Relaxed structures from a DFT study of the gas-phase silylation AlH(CH3)2 + Si2H6 → AlH(SiH3)(CH3) + SiH3CH3

They can include metastable forms and fragments. Learned potentials proposed many of the starting structures.

A free molecule (1 Al, 1 C, 7 H and 1 Si atoms, singlet), relaxed in ωB97X-D3(BJ):
10
pbc="F F F"
Al -0.13 -0.176 -0.817
C 1.789 -0.419 -0.567
H 2.09 -1.441 -0.861
H 2.127 -0.252 0.468
H 2.354 0.266 -1.224
H -0.75 -0.386 -2.269
Si -1.615 0.477 1.012
H -1.943 1.932 0.918
H -1.009 0.257 2.357
H -2.913 -0.258 0.982

A free molecule (1 C, 6 H and 1 Si atoms, singlet), relaxed in ωB97X-D3(BJ):
8
pbc="F F F"
C -0.03 0.944 -0.28
H -0.765 1.506 0.316
H -0.312 1.03 -1.341
H 0.954 1.423 -0.148
Si 0.027 -0.848 0.251
H -1.304 -1.491 0.072
H 1.022 -1.604 -0.557
H 0.409 -0.96 1.685
